Relaxed structures from a DFT study of the Al vacancy at the threading screw (c-type) dislocation in AlN (P63mc)

They can include metastable forms and reference structures, such as a clean host or a free molecule. Learned potentials proposed many of the starting structures, and made any amorphous part.

The defect in the dipole's cell (Al335N336, charge +1), relaxed in r2SCAN:
671
Lattice="17.0646 -18.8737 2.4891 20.2065 18.8737 -2.4891 0 0 9.9566" pbc="T T T"
N 26.634 11.678 -1.407
N 17.331 11.728 -1.315
N 15.723 14.475 -1.302
N 20.433 11.706 -1.189
N 23.539 11.692 -1.223
N 18.855 14.431 -1.059
Al 14.227 9.897 -1.02
N 21.981 14.406 -1.024
Al 26.665 9.874 -0.868
Al 15.802 7.229 -0.825
Al 25.118 7.179 -0.752
Al 17.333 9.914 -0.764
Al 15.746 12.621 -0.836
N 20.43 17.11 -0.758
Al 18.898 7.2 -0.651
Al 23.557 9.882 -0.685
Al 25.11 12.574 -0.663
Al 17.355 4.505 -0.564
Al 22.009 7.187 -0.626
Al 20.444 9.893 -0.647
Al 18.874 12.599 -0.602
Al 21.995 12.582 -0.557
Al 20.46 4.496 -0.48
Al 23.575 4.484 -0.541
Al 17.284 15.294 -0.466
Al 20.431 15.276 -0.357
N 34.325 1.781 -0.201
N 4.903 4.511 -0.094
Al 1.782 0.884 0.123
Al 4.884 0.885 0.109
N 7.974 4.619 0.102
Al 14.13 -0.926 0.197
Al 26.64 -0.871 0.237
Al 35.931 0.879 0.189
N 9.328 2.075 0.175
Al 7.931 0.932 0.259
N 31.141 1.714 0.305
N 32.798 4.465 0.252
Al 32.801 0.855 0.395
N 9.597 7.217 0.401
Al 15.775 -3.582 0.492
Al 25.104 -3.579 0.503
Al 6.447 3.601 0.491
N 11.156 9.91 0.54
N 11.064 -4.503 0.608
N 11.157 4.507 0.589
N 29.755 -4.56 0.664
Al 11.063 1.5 0.671
N 29.712 4.475 0.688
Al 12.669 -3.53 0.826
Al 7.977 6.355 0.809
N 12.709 7.211 0.759
Al 26.631 -6.288 0.874
Al 28.16 -3.669 0.919
Al 9.445 3.773 0.885
N 28.187 7.178 0.88
N 14.256 9.91 0.881
N 12.876 1.961 1.038
Al 31.293 3.528 0.998
N 26.631 9.869 1.032
N 7.968 -4.49 1.068
N 30.697 -1.742 1.074
N 28.153 1.744 1.093
N 26.646 4.466 1.121
N 14.286 4.556 1.094
N 15.819 7.217 1.077
N 25.094 7.172 1.148
N 17.355 9.914 1.138
N 15.797 12.625 1.067
Al 11.128 -6.288 1.187
N 9.55 -1.741 1.235
N 29.289 -1.223 1.225
Al 11.117 6.307 1.166
N 23.542 9.888 1.216
N 25.083 12.592 1.239
Al 9.568 -8.997 1.33
Al 29.721 -6.31 1.281
N 17.356 4.475 1.338
Al 29.771 6.265 1.289
N 18.904 7.188 1.251
N 22.002 7.179 1.276
Al 12.67 9.002 1.316
N 20.447 9.898 1.254
N 18.893 12.616 1.299
N 21.989 12.601 1.343
N 4.886 -4.478 1.363
Al 29.686 0.742 1.383
N 20.457 4.469 1.423
N 23.559 4.461 1.361
N 17.335 15.335 1.438
Al 9.559 -3.624 1.523
N 6.415 -1.776 1.543
N 25.124 1.745 1.541
Al 28.219 8.969 1.472
Al 14.217 11.693 1.473
N 20.437 15.308 1.543
Al 8.01 -6.306 1.562
Al 31.142 -3.541 1.554
N 15.783 1.748 1.572
Al 28.229 3.559 1.551
Al 12.708 3.682 1.556
Al 14.238 6.346 1.573
Al 26.672 6.274 1.637
Al 15.784 9.009 1.624
N 3.333 -1.77 1.693
N 34.354 -1.72 1.685
N 18.901 1.764 1.657
N 22.018 1.76 1.657
Al 25.107 8.969 1.721
Al 26.647 11.644 1.674
Al 17.338 6.297 1.81
Al 18.889 8.991 1.803
Al 22 8.982 1.836
Al 17.329 11.692 1.761
Al 15.774 14.36 1.773
Al 6.458 -3.612 1.93
Al 15.781 3.606 1.909
Al 25.127 3.588 1.93
Al 20.45 6.289 1.906
Al 23.562 6.28 1.85
Al 20.439 11.685 1.886
Al 23.55 11.676 1.853
N 17.322 -0.933 1.982
N 20.457 -0.929 1.962
N 23.588 -0.94 1.975
N 1.78 0.926 2.026
N 4.887 0.931 2.016
Al 18.881 14.381 2.012
Al 3.344 -3.603 2.097
N 14.108 -0.977 2.118
N 26.689 -0.939 2.096
N 7.936 0.943 2.124
N 35.932 0.939 2.095
Al 18.896 3.597 2.064
Al 22.012 3.592 2.071
Al 21.994 14.374 2.052
Al 7.872 -0.884 2.235
Al 10.664 -0.717 2.208
Al 14.149 0.944 2.181
Al 26.67 0.925 2.201
N 18.885 -3.613 2.25
N 22.01 -3.611 2.258
Al 17.332 0.908 2.326
Al 20.456 0.906 2.35
Al 23.574 0.904 2.324
N 32.829 1.018 2.285
Al 20.459 17.068 2.329
N 18.85 -14.38 2.358
N 20.437 -6.293 2.433
N 15.759 -3.621 2.387
N 25.134 -3.609 2.398
Al 1.793 -0.908 2.409
Al 4.883 -0.911 2.356
Al 35.978 -0.897 2.433
N 10.968 1 2.432
N 6.466 3.625 2.398
N 15.721 -14.391 2.465
N 17.302 -11.695 2.534
N 20.419 -11.677 2.496
N 18.87 -8.991 2.526
N 17.319 -6.304 2.493
N 23.558 -6.289 2.524
Al 33.041 -0.742 2.517
N 23.522 -11.635 2.608
N 15.756 -9.012 2.644
N 21.983 -8.97 2.552
N 14.179 -11.7 2.718
N 25.108 -8.97 2.729
N 14.206 -6.344 2.697
N 12.639 -3.684 2.732
Al 15.755 -1.77 2.723
Al 18.891 -1.781 2.651
Al 22.015 -1.779 2.655
Al 3.343 1.785 2.7
N 9.551 3.701 2.746
N 8.023 6.333 2.71
N 26.673 -6.275 2.775
N 28.243 -3.59 2.777
Al 25.131 -1.77 2.752
Al 6.426 1.788 2.788
Al 17.303 -15.297 2.913
Al 20.412 -15.292 2.876
N 12.636 -9.001 2.9
Al 20.443 -4.474 2.901
Al 28.309 -1.711 2.916
Al 34.418 1.824 2.894
N 31.28 3.609 2.877
N 11.073 -11.695 3.021
Al 17.336 -4.48 2.962
Al 23.555 -4.47 2.979
Al 4.902 4.492 2.981
Al 14.192 -15.307 3.093
Al 18.869 -12.596 3.051
Al 21.968 -12.579 3.088
Al 20.427 -9.882 3.112
Al 18.885 -7.183 3.07
Al 21.985 -7.167 3.091
N 11.08 -6.306 3.089
Al 9.491 1.853 3.055
N 11.158 6.284 3.067
Al 15.762 -12.602 3.162
Al 17.329 -9.901 3.156
Al 23.521 -9.855 3.22
N 9.53 -8.998 3.228
Al 15.788 -7.211 3.199
N 29.779 -6.249 3.182
Al 14.245 -4.54 3.178
Al 26.655 -4.46 3.248
N 29.707 0.836 3.205
Al 7.974 4.528 3.232
N 29.737 6.274 3.188
N 12.707 8.979 3.217
Al 14.22 -9.904 3.341
Al 25.09 -7.168 3.263
Al 12.729 -1.96 3.315
Al 32.863 4.494 3.324
Al 12.656 -12.612 3.415
N 9.417 -3.728 3.392
Al 31.242 1.811 3.36
N 28.184 3.552 3.444
N 28.19 8.971 3.373
N 14.261 11.676 3.371
Al 26.633 -9.867 3.47
Al 12.676 -7.207 3.486
N 7.95 -6.335 3.462
N 31.331 -3.476 3.473
N 12.677 3.531 3.456
N 14.252 6.279 3.468
N 26.642 6.262 3.537
Al 9.564 7.198 3.471
N 15.806 8.983 3.523
Al 11.117 -9.905 3.638
Al 28.186 -7.172 3.582
N 25.087 8.968 3.622
Al 11.119 9.889 3.618
N 26.628 11.662 3.576
Al 11.099 -4.515 3.673
Al 11.076 4.5 3.686
N 17.353 6.272 3.71
N 18.901 8.98 3.705
N 21.995 8.979 3.738
N 17.355 11.682 3.662
N 15.817 14.346 3.67
Al 9.563 -7.214 3.846
Al 29.718 -4.458 3.759
N 6.418 -3.579 3.84
N 10.961 -1.378 3.801
N 25.104 3.547 3.831
N 15.797 3.565 3.801
Al 29.774 4.487 3.768
N 20.451 6.271 3.806
N 23.547 6.262 3.752
Al 12.663 7.193 3.848
N 20.443 11.695 3.788
N 23.541 11.691 3.755
N 18.888 14.406 3.912
N 3.326 -3.573 3.997
N 18.9 3.572 3.963
N 22.005 3.565 3.97
Al 28.221 7.181 3.956
Al 14.222 9.883 3.959
N 21.991 14.405 3.955
N 7.894 -0.869 4.082
N 26.667 0.837 4.081
N 14.145 0.868 4.097
Al 28.284 1.772 4.135
Al 14.208 4.491 4.148
Al 26.661 9.864 4.114
Al 7.961 -4.598 4.183
Al 9.282 -2.055 4.214
N 17.329 0.876 4.219
N 20.457 0.879 4.248
N 23.575 0.87 4.222
Al 26.684 4.482 4.198
Al 15.78 7.192 4.153
Al 25.115 7.177 4.226
Al 17.337 9.881 4.22
Al 15.78 12.548 4.166
N 20.439 17.108 4.229
N 1.787 -0.876 4.309
N 4.869 -0.877 4.256
N 35.975 -0.866 4.33
N 32.945 -0.8 4.323
Al 12.494 1.775 4.263
Al 18.892 7.187 4.327
Al 20.446 9.884 4.332
Al 23.556 9.881 4.293
Al 25.111 12.576 4.316
Al 4.892 -4.507 4.44
Al 17.327 4.493 4.412
Al 23.573 4.482 4.438
Al 22.006 7.184 4.352
Al 18.887 12.579 4.378
Al 21.999 12.581 4.422
Al 31.555 -1.939 4.465
Al 20.452 4.491 4.499
Al 17.323 15.249 4.522
N 15.821 -1.825 4.62
N 18.917 -1.809 4.551
N 22.043 -1.805 4.557
N 25.191 -1.811 4.646
N 3.359 1.811 4.602
Al 15.728 1.802 4.593
Al 25.157 1.791 4.631
Al 20.441 15.272 4.625
Al 6.425 -1.81 4.679
N 6.501 1.812 4.69
Al 18.887 1.804 4.725
Al 22.02 1.799 4.731
N 17.302 -15.26 4.814
N 20.417 -15.26 4.778
N 20.46 -4.493 4.802
Al 3.342 -1.809 4.78
Al 34.461 -1.811 4.805
N 34.386 1.832 4.791
N 17.342 -4.508 4.863
N 23.588 -4.49 4.881
N 28.437 -1.868 4.894
N 9.681 1.862 4.912
N 4.928 4.504 4.885
N 14.192 -15.241 4.991
N 18.872 -12.576 4.953
N 21.985 -12.564 4.991
N 20.438 -9.878 5.014
N 18.891 -7.192 4.971
N 22.007 -7.177 4.993
Al 20.472 -0.884 5.038
N 15.755 -12.574 5.062
N 17.327 -9.897 5.057
N 23.55 -9.862 5.121
N 15.788 -7.234 5.099
N 14.271 -4.617 5.075
N 26.711 -4.497 5.148
N 12.92 -2.074 5.146
Al 17.367 -0.884 5.053
Al 23.6 -0.88 5.058
Al 26.782 -0.913 5.099
Al 1.804 0.889 5.104
Al 4.922 0.883 5.098
N 8.05 4.522 5.123
Al 17.306 -17.085 5.227
N 14.202 -9.895 5.242
N 25.126 -7.182 5.164
Al 14.319 -0.932 5.223
Al 8.116 0.927 5.191
Al 35.965 0.894 5.18
N 31.32 1.994 5.222
N 32.853 4.552 5.227
N 12.639 -12.58 5.311
Al 18.902 -3.578 5.329
Al 22.01 -3.573 5.334
Al 18.868 -14.39 5.436
N 26.668 -9.881 5.369
N 12.647 -7.212 5.389
Al 32.845 0.972 5.399
N 9.609 7.205 5.37
Al 15.768 -14.381 5.545
N 11.087 -9.901 5.538
N 28.228 -7.199 5.478
Al 20.441 -6.272 5.511
Al 15.8 -3.598 5.453
Al 25.115 -3.568 5.481
Al 6.472 3.585 5.486
N 11.154 9.9 5.517
Al 17.327 -11.693 5.613
Al 20.424 -11.682 5.573
Al 18.883 -8.983 5.602
Al 21.98 -8.967 5.632
Al 17.342 -6.288 5.566
Al 23.546 -6.268 5.603
N 11.087 -4.504 5.573
Al 11.188 -1.497 5.65
N 11.179 4.506 5.58
Al 23.514 -11.66 5.695
Al 15.789 -9.01 5.723
N 9.533 -7.207 5.748
N 29.801 -4.517 5.652
N 29.734 4.536 5.673
N 12.706 7.201 5.745
Al 14.219 -11.691 5.793
Al 25.085 -8.972 5.807
Al 14.267 -6.351 5.789
Al 9.576 3.534 5.806
Al 8.016 6.301 5.781
Al 26.643 -6.276 5.851
Al 12.802 -3.771 5.861
Al 28.196 -3.561 5.852
N 28.185 7.204 5.857
N 14.253 9.908 5.859
Al 12.673 -9.001 5.977
N 9.373 -1.958 6.026
N 28.179 1.898 6.024
Al 31.359 3.676 5.984
N 14.275 4.493 6.031
N 15.812 7.202 6.05
N 26.638 9.896 6.014
Al 11.116 -11.692 6.099
N 7.958 -4.553 6.088
Al 29.764 -1.111 6.105
Al 29.864 1.182 6.134
N 26.634 4.511 6.099
N 25.09 7.192 6.127
N 17.352 9.911 6.12
N 15.79 12.627 6.067
Al 11.126 -6.304 6.153
Al 29.727 -6.302 6.244
N 12.696 1.746 6.196
Al 11.114 6.289 6.157
N 18.904 7.19 6.23
N 20.448 9.899 6.233
N 23.543 9.898 6.194
N 25.092 12.605 6.216
Al 9.569 -9.001 6.305
N 4.887 -4.472 6.341
N 31.419 -1.962 6.252
N 17.356 4.481 6.316
N 23.563 4.465 6.34
Al 29.774 6.309 6.268
N 22.002 7.183 6.254
Al 12.67 8.995 6.296
N 18.892 12.613 6.278
N 21.992 12.604 6.323
N 20.46 4.473 6.401
N 17.325 15.308 6.416
Al 9.538 -3.679 6.545
N 25.149 1.75 6.53
N 15.831 1.777 6.498
Al 12.687 3.626 6.489
Al 28.222 3.648 6.527
Al 14.233 6.306 6.528
Al 28.221 8.991 6.452
Al 14.21 11.694 6.454
N 20.433 15.302 6.525
Al 8.005 -6.345 6.563
Al 31.287 -3.721 6.645
N 6.466 -1.747 6.576
N 18.917 1.769 6.628
N 22.03 1.763 6.634
Al 26.666 6.305 6.617
Al 15.779 9.001 6.598
N 3.348 -1.766 6.681
N 34.405 -1.772 6.681
Al 25.109 8.988 6.7
Al 17.32 11.7 6.742
Al 26.668 11.681 6.653
Al 17.339 6.299 6.788
Al 23.563 6.286 6.827
Al 18.888 8.994 6.782
Al 22.002 8.987 6.814
Al 23.556 11.685 6.831
Al 15.724 14.409 6.758
Al 6.465 -3.607 6.909
N 20.476 -0.927 6.941
Al 15.787 3.612 6.886
Al 25.135 3.595 6.908
Al 20.451 6.292 6.883
Al 20.439 11.688 6.864
N 26.789 -0.976 7.004
N 17.364 -0.932 6.96
N 23.607 -0.932 6.958
N 1.793 0.925 7.005
N 4.926 0.933 6.994
Al 18.901 3.601 7.038
Al 22.016 3.595 7.048
Al 18.867 14.384 6.992
Al 21.997 14.379 7.03
N 17.297 -17.061 7.128
Al 3.351 -3.6 7.08
N 14.315 -0.94 7.087
Al 26.742 0.923 7.104
N 35.937 0.92 7.077
N 8.139 0.978 7.112
N 18.898 -3.613 7.23
N 22.017 -3.61 7.234
Al 8.103 -0.944 7.177
Al 11.579 0.729 7.174
Al 14.375 0.887 7.196
N 18.866 -14.376 7.337
Al 32.824 -0.971 7.335
Al 4.919 -0.908 7.338
Al 17.37 0.911 7.299
Al 20.47 0.909 7.325
Al 23.591 0.912 7.3
N 32.797 0.896 7.268
Al 20.432 17.066 7.296
N 15.746 -14.369 7.447
N 20.444 -6.295 7.412
N 15.782 -3.623 7.36
N 25.134 -3.601 7.376
N 11.287 -0.987 7.402
Al 1.799 -0.908 7.392
Al 35.954 -0.916 7.424
N 6.485 3.622 7.382
N 17.313 -11.688 7.514
N 20.431 -11.68 7.476
N 18.877 -8.991 7.505
N 21.992 -8.978 7.532
N 17.328 -6.306 7.469
N 23.563 -6.288 7.503
N 23.546 -11.664 7.593
N 15.765 -9.002 7.625
Al 18.914 -1.781 7.634
Al 22.029 -1.778 7.631
N 14.199 -11.67 7.696
N 25.113 -8.975 7.707
N 14.223 -6.328 7.69
N 26.677 -6.275 7.747
N 12.695 -3.696 7.721
Al 15.825 -1.786 7.744
Al 25.166 -1.752 7.69
Al 3.361 1.784 7.674
Al 6.494 1.771 7.723
N 9.604 3.686 7.712
N 8.035 6.343 7.673
N 28.243 -3.519 7.777
Al 17.319 -15.289 7.894
Al 20.428 -15.291 7.855
N 12.641 -8.986 7.878
Al 17.348 -4.486 7.938
Al 20.451 -4.475 7.879
Al 34.38 1.753 7.854
N 31.266 3.537 7.889
Al 18.878 -12.593 8.031
N 11.083 -11.666 8.001
Al 18.89 -7.184 8.049
Al 23.558 -4.466 7.957
Al 12.757 -1.847 8.024
Al 4.911 4.484 7.962
Al 14.216 -15.271 8.076
Al 15.772 -12.588 8.142
Al 21.98 -12.587 8.071
Al 17.334 -9.896 8.137
Al 20.433 -9.885 8.092
Al 21.991 -7.172 8.069
N 11.084 -6.278 8.055
N 29.765 -6.265 8.141
N 29.771 -0.74 8.1
N 29.66 0.797 8.112
N 11.162 6.307 8.058
Al 23.532 -9.872 8.198
N 9.534 -8.974 8.207
Al 15.798 -7.205 8.186
Al 25.092 -7.171 8.239
Al 14.272 -4.523 8.205
Al 26.647 -4.461 8.202
Al 28.182 -1.71 8.216
Al 7.999 4.542 8.162
N 29.735 6.259 8.169
N 12.711 8.995 8.195
Al 14.227 -9.886 8.322
Al 9.517 1.961 8.298
Al 32.86 4.46 8.316
Al 12.678 -12.563 8.397
Al 26.634 -9.881 8.447
N 9.566 -3.525 8.445
Al 31.287 1.725 8.369
N 28.185 3.517 8.436
N 12.826 3.731 8.358
N 14.292 6.337 8.429
N 28.191 8.971 8.352
N 14.254 11.689 8.352
Al 12.68 -7.192 8.459
N 7.989 -6.275 8.459
N 31.28 -3.533 8.521
N 26.645 6.258 8.519
Al 9.565 7.203 8.454
N 15.815 9.008 8.498
Al 11.121 -9.883 8.619
Al 28.18 -7.183 8.558
Al 11.145 4.514 8.645
N 25.09 8.973 8.6
Al 11.117 9.89 8.596
Al 11.169 -4.495 8.669
Al 29.701 -4.494 8.746
N 17.363 6.285 8.69
N 23.549 6.264 8.729
N 18.897 8.997 8.684
N 21.994 8.984 8.717
Al 9.579 -7.191 8.837
N 6.444 -3.564 8.801
N 11.283 1.385 8.774
N 25.106 3.546 8.809
N 15.825 3.581 8.796
Al 29.767 4.47 8.758
N 20.454 6.278 8.784
Al 12.68 7.211 8.814
N 18.915 3.573 8.938
N 22.009 3.567 8.948
Al 28.223 7.178 8.939
N 3.337 -3.572 8.979
N 26.658 0.793 9.018
N 14.35 0.872 9.043
Al 8.037 -4.49 9.141
N 8.101 -0.866 9.095
Al 14.286 4.598 9.145
Al 31.065 -1.718 9.208
N 4.914 -0.876 9.232
N 17.379 0.877 9.2
N 20.469 0.877 9.225
N 23.573 0.867 9.198
Al 28.247 1.754 9.174
Al 12.964 2.057 9.181
Al 26.685 4.476 9.183
Al 9.753 -1.776 9.262
N 1.781 -0.882 9.29
N 32.755 -0.924 9.261
N 35.917 -0.888 9.321
Al 4.917 -4.494 9.416
N 18.891 -1.809 9.536
N 22.025 -1.81 9.532
Al 6.52 -1.803 9.595
N 15.744 -1.81 9.647
N 25.17 -1.82 9.604
N 3.33 1.809 9.574
N 6.425 1.827 9.62
Al 15.826 1.809 9.632
Al 25.155 1.784 9.591
Al 3.361 -1.806 9.747
Al 34.33 -1.808 9.72
Al 18.916 1.806 9.711
Al 22.025 1.8 9.711
N 17.301 -15.267 9.794
N 20.425 -15.26 9.755
N 17.318 -4.501 9.842
N 20.448 -4.493 9.781
N 18.869 -12.578 9.932
N 23.576 -4.491 9.859
N 12.559 -1.858 9.882
N 14.176 -15.285 9.973
N 15.747 -12.587 10.043
N 21.987 -12.569 9.971
N 17.317 -9.893 10.037
N 20.434 -9.879 9.993
N 18.88 -7.19 9.951
N 22 -7.178 9.97
Al 17.33 -0.882 10.043
Al 20.456 -0.886 10.017
Al 23.575 -0.885 10.028
N 23.547 -9.863 10.097
N 15.762 -7.208 10.084
N 25.117 -7.188 10.139
N 14.193 -4.52 10.097
N 26.683 -4.52 10.099
N 28.291 -1.908 10.143
Al 17.303 -17.094 10.204
N 14.194 -9.899 10.224
N 12.631 -12.605 10.299
N 26.665 -9.88 10.348
Al 18.887 -3.578 10.307
Al 21.999 -3.575 10.315
Al 18.868 -14.394 10.413
N 12.632 -7.205 10.359
Al 15.755 -14.403 10.521
N 11.084 -9.904 10.519
N 28.22 -7.203 10.457
Al 17.33 -6.282 10.549
Al 20.434 -6.272 10.49
Al 17.32 -11.696 10.59
Al 20.423 -11.685 10.551
Al 18.877 -8.983 10.582
Al 21.977 -8.968 10.608
Al 23.539 -6.271 10.58
Al 23.518 -11.661 10.665
Al 15.776 -8.998 10.703
N 9.536 -7.199 10.735
Al 14.214 -11.7 10.776
Al 25.081 -8.974 10.784
Al 14.226 -6.299 10.762
Al 12.669 -8.994 10.956
Al 11.113 -11.699 11.081
N 17.27 -17.073 12.105
